Relaxed surfaces of OsIr2 (Cmcm)

Miller indices refer to the conventional cell with roughly a = 8.2 Å, b = 4.7 Å, c = 8.8 Å. A slab's termination, or an adsorbate's site, needn't be the most stable one. Unless it was free, the lattice is the bulk crystal's, which may come from another functional.

A (001) slab (8 Ir and 4 Os atoms), relaxed in r2SCAN with the first 6 atoms held:
12
Lattice="4.7133 0 0 2.3545 4.0831 0 0 0 20.9928" pbc="T T F"
Os 4.703 0.018 6.041
Ir 2.371 1.361 5.989
Ir 4.704 2.709 5.989
Os 3.926 1.364 8.144
Ir 1.573 2.726 8.144
Ir 3.92 4.082 8.144
Ir 2.376 1.375 10.329
Ir 4.69 2.712 10.329
Os 2.356 4.081 10.352
Ir 3.154 0.003 12.501
Ir 5.489 1.352 12.501
Os 3.135 2.732 12.464

A (001) slab (8 Ir and 4 Os atoms), relaxed in r2SCAN with the first 6 atoms held:
12
Lattice="4.7133 0 0 2.3545 4.0831 0 0 0 20.9928" pbc="T T F"
Ir 3.155 0.002 5.984
Ir 5.49 1.351 5.984
Os 3.135 2.732 6.019
Os 0 0 8.144
Ir 2.381 1.376 8.144
Ir 4.686 2.707 8.144
Ir 1.572 2.718 10.323
Ir 3.928 4.079 10.323
Os 3.918 1.377 10.364
Os 4.703 0.018 12.438
Ir 2.371 1.359 12.497
Ir 4.706 2.707 12.497

A (001) slab with N added as an adsorbate (24 Ir, 1 N and 12 Os atoms), relaxed in r2SCAN with the first 18 atoms held:
37
Lattice="7.0678 4.0831 0 -0.0043 8.1663 0 0 0 20.9928" pbc="T T F"
Os 2.344 4.101 6.041
Os 7.057 4.101 6.041
Ir 0.012 5.444 5.989
Ir 4.726 5.444 5.989
Ir 2.346 6.792 5.989
Ir 7.059 6.792 5.989
Os 4.699 8.184 6.041
Ir 2.367 9.527 5.989
Ir 4.7 10.875 5.989
Ir 1.573 2.726 8.144
Ir 3.92 4.082 8.144
Os 1.567 5.447 8.144
Os 6.28 5.447 8.144
Ir 3.927 6.809 8.144
Ir 1.562 8.165 8.144
Ir 6.275 8.165 8.144
Os 3.921 9.53 8.144
Ir 6.282 10.893 8.144
Ir 0.018 5.458 10.307
Ir 4.731 5.452 10.321
Ir 2.334 6.805 10.335
Ir 7.053 6.78 10.34
Ir 2.367 9.533 10.283
Ir 4.669 10.862 10.333
Os 2.343 4.053 10.363
Os 0.024 8.171 10.373
Os 4.691 8.173 10.369
Os 3.2 2.811 12.514
Ir 0.765 4.135 12.492
Ir 5.522 4.078 12.511
Ir 3.121 5.439 12.516
Os 0.742 6.757 12.452
Os 5.486 6.822 12.47
Ir 5.528 9.517 12.494
Ir 0.712 1.373 12.56
Ir 3.176 8.106 12.565
N 2.395 1.441 13.569

A (001) slab with N added as an adsorbate (24 Ir, 1 N and 12 Os atoms), relaxed in r2SCAN with the first 18 atoms held:
37
Lattice="7.0678 4.0831 0 -0.0043 8.1663 0 0 0 20.9928" pbc="T T F"
Ir 0.777 1.351 5.984
Os 3.135 2.732 6.019
Ir 0.796 4.085 5.984
Ir 5.51 4.085 5.984
Ir 3.131 5.434 5.984
Os 0.776 6.815 6.019
Os 5.489 6.815 6.019
Ir 3.151 8.168 5.984
Ir 5.486 9.517 5.984
Os 0 0 8.144
Ir 2.381 1.376 8.144
Ir 4.686 2.707 8.144
Os 2.354 4.083 8.144
Ir 0.023 5.459 8.144
Ir 4.736 5.459 8.144
Ir 2.328 6.79 8.144
Ir 7.041 6.79 8.144
Os 4.709 8.166 8.144
Ir 1.582 2.705 10.344
Ir 3.925 4.081 10.318
Ir 3.901 6.795 10.344
Ir 1.548 8.165 10.29
Ir 6.278 8.165 10.302
Ir 6.274 10.906 10.339
Os 6.273 5.436 10.379
Os 1.572 5.483 10.387
Os 3.885 9.549 10.383
Os 4.758 8.183 12.427
Os 2.327 4.104 12.454
Os 6.955 4.079 12.517
Ir 4.717 5.459 12.513
Ir 7.028 6.843 12.481
Ir 7.056 9.487 12.488
Ir 4.697 10.855 12.516
Ir 2.378 1.435 12.57
Ir 2.383 6.749 12.578
N 1.452 8.176 13.585

A (001) slab with N added as an adsorbate (24 Ir, 1 N and 12 Os atoms), relaxed in r2SCAN with the first 18 atoms held:
37
Lattice="7.0678 4.0831 0 -0.0043 8.1663 0 0 0 20.9928" pbc="T T F"
Os 2.344 4.101 6.041
Os 7.057 4.101 6.041
Ir 0.012 5.444 5.989
Ir 4.726 5.444 5.989
Ir 2.346 6.792 5.989
Ir 7.059 6.792 5.989
Os 4.699 8.184 6.041
Ir 2.367 9.527 5.989
Ir 4.7 10.875 5.989
Ir 1.573 2.726 8.144
Ir 3.92 4.082 8.144
Os 1.567 5.447 8.144
Os 6.28 5.447 8.144
Ir 3.927 6.809 8.144
Ir 1.562 8.165 8.144
Ir 6.275 8.165 8.144
Os 3.921 9.53 8.144
Ir 6.282 10.893 8.144
Ir 2.37 1.397 10.335
Ir 4.674 2.728 10.335
Os 2.357 4.079 10.29
Ir 4.717 5.448 10.334
Ir 0.033 5.451 10.337
Ir 2.329 6.778 10.337
Ir 7.059 6.801 10.334
Os -0.001 8.161 10.346
Os 4.711 8.163 10.343
Ir 0.76 1.309 12.489
Os 3.181 2.653 12.518
Ir 5.554 4.079 12.489
Os 5.49 6.814 12.467
Os 0.749 6.862 12.457
Ir 3.149 8.16 12.511
Ir 5.493 9.515 12.511
Ir 0.731 4.081 12.564
Ir 3.167 5.488 12.564
N 2.398 4.008 13.594

A (001) slab with O added as an adsorbate (24 Ir, 1 O and 12 Os atoms), relaxed in r2SCAN with the first 18 atoms held:
37
Lattice="7.0678 4.0831 0 -0.0043 8.1663 0 0 0 20.9928" pbc="T T F"
Os 2.344 4.101 6.041
Os 7.057 4.101 6.041
Ir 0.012 5.444 5.989
Ir 4.726 5.444 5.989
Ir 2.346 6.792 5.989
Ir 7.059 6.792 5.989
Os 4.699 8.184 6.041
Ir 2.367 9.527 5.989
Ir 4.7 10.875 5.989
Ir 1.573 2.726 8.144
Ir 3.92 4.082 8.144
Os 1.567 5.447 8.144
Os 6.28 5.447 8.144
Ir 3.927 6.809 8.144
Ir 1.562 8.165 8.144
Ir 6.275 8.165 8.144
Os 3.921 9.53 8.144
Ir 6.282 10.893 8.144
Ir 4.741 5.447 10.334
Ir 0.003 5.459 10.341
Ir 2.33 6.794 10.308
Ir 7.049 6.792 10.315
Ir 2.395 9.549 10.338
Ir 4.693 10.879 10.293
Os 2.385 4.076 10.365
Os 4.711 8.178 10.361
Os 7.044 12.226 10.375
Ir 0.784 1.343 12.5
Os 3.033 2.713 12.519
Ir 0.807 4.092 12.507
Ir 3.113 5.477 12.497
Os 0.824 6.814 12.456
Os 5.485 6.819 12.463
Ir 3.139 8.139 12.495
Ir 5.529 4.163 12.559
Ir 5.531 9.454 12.565
O 4.608 2.73 13.701

A (001) slab with O added as an adsorbate (24 Ir, 1 O and 12 Os atoms), relaxed in r2SCAN with the first 18 atoms held:
37
Lattice="7.0678 4.0831 0 -0.0043 8.1663 0 0 0 20.9928" pbc="T T F"
Os 2.344 4.101 6.041
Os 7.057 4.101 6.041
Ir 0.012 5.444 5.989
Ir 4.726 5.444 5.989
Ir 2.346 6.792 5.989
Ir 7.059 6.792 5.989
Os 4.699 8.184 6.041
Ir 2.367 9.527 5.989
Ir 4.7 10.875 5.989
Ir 1.573 2.726 8.144
Ir 3.92 4.082 8.144
Os 1.567 5.447 8.144
Os 6.28 5.447 8.144
Ir 3.927 6.809 8.144
Ir 1.562 8.165 8.144
Ir 6.275 8.165 8.144
Os 3.921 9.53 8.144
Ir 6.282 10.893 8.144
Ir 0.024 5.452 10.309
Ir 4.737 5.465 10.33
Ir 2.32 6.799 10.329
Ir 7.061 6.78 10.338
Os 0.009 8.149 10.345
Ir 2.372 9.532 10.329
Ir 4.684 10.872 10.324
Os 2.349 4.078 10.361
Os 4.697 8.155 10.359
Os 3.16 2.783 12.462
Ir 0.814 4.106 12.484
Ir 5.463 4.082 12.497
Ir 3.16 5.41 12.504
Os 0.732 6.796 12.541
Os 5.496 6.826 12.452
Ir 5.506 9.53 12.48
Ir 0.737 1.396 12.577
Ir 3.236 8.172 12.599
O 1.539 8.094 13.785

A (001) slab with O added as an adsorbate (24 Ir, 1 O and 12 Os atoms), relaxed in r2SCAN with the first 18 atoms held:
37
Lattice="7.0678 4.0831 0 -0.0043 8.1663 0 0 0 20.9928" pbc="T T F"
Ir 0.777 1.351 5.984
Os 3.135 2.732 6.019
Ir 0.796 4.085 5.984
Ir 5.51 4.085 5.984
Ir 3.131 5.434 5.984
Os 0.776 6.815 6.019
Os 5.489 6.815 6.019
Ir 3.151 8.168 5.984
Ir 5.486 9.517 5.984
Os 0 0 8.144
Ir 2.381 1.376 8.144
Ir 4.686 2.707 8.144
Os 2.354 4.083 8.144
Ir 0.023 5.459 8.144
Ir 4.736 5.459 8.144
Ir 2.328 6.79 8.144
Ir 7.041 6.79 8.144
Os 4.709 8.166 8.144
Ir 1.576 2.706 10.331
Ir 3.922 4.082 10.311
Ir 3.905 6.799 10.345
Ir 1.551 8.166 10.303
Ir 6.277 8.166 10.3
Ir 6.281 10.907 10.337
Os 6.281 5.436 10.38
Os 1.569 5.477 10.374
Os 3.889 9.55 10.38
Os 2.325 4.104 12.439
Os 4.734 8.185 12.429
Os 6.954 4.083 12.518
Ir 0.004 5.413 12.491
Ir 4.728 5.452 12.497
Ir 7.042 6.834 12.486
Ir 4.714 10.858 12.502
Ir 2.392 1.444 12.564
Ir 2.39 6.743 12.571
O 1.441 8.182 13.717

A (001) slab with O added as an adsorbate (24 Ir, 1 O and 12 Os atoms), relaxed in r2SCAN with the first 18 atoms held:
37
Lattice="7.0678 4.0831 0 -0.0043 8.1663 0 0 0 20.9928" pbc="T T F"
Os 2.344 4.101 6.041
Os 7.057 4.101 6.041
Ir 0.012 5.444 5.989
Ir 4.726 5.444 5.989
Ir 2.346 6.792 5.989
Ir 7.059 6.792 5.989
Os 4.699 8.184 6.041
Ir 2.367 9.527 5.989
Ir 4.7 10.875 5.989
Ir 1.573 2.726 8.144
Ir 3.92 4.082 8.144
Os 1.567 5.447 8.144
Os 6.28 5.447 8.144
Ir 3.927 6.809 8.144
Ir 1.562 8.165 8.144
Ir 6.275 8.165 8.144
Os 3.921 9.53 8.144
Ir 6.282 10.893 8.144
Ir 2.388 1.412 10.337
Ir 4.652 2.72 10.337
Os 2.358 4.077 10.328
Ir 4.724 5.449 10.324
Ir 0.015 5.466 10.318
Ir 2.326 6.8 10.318
Ir 7.056 6.796 10.324
Os 0 0 10.364
Os 4.696 8.189 10.351
Os 0.778 6.812 12.45
Os 5.487 6.819 12.45
Ir 0.749 1.337 12.495
Ir 0.774 4.099 12.484
Ir 5.535 4.103 12.495
Ir 3.13 5.46 12.484
Ir 3.162 8.135 12.495
Ir 5.508 9.491 12.495
Os 3.143 2.719 12.866
O 3.132 2.737 14.554
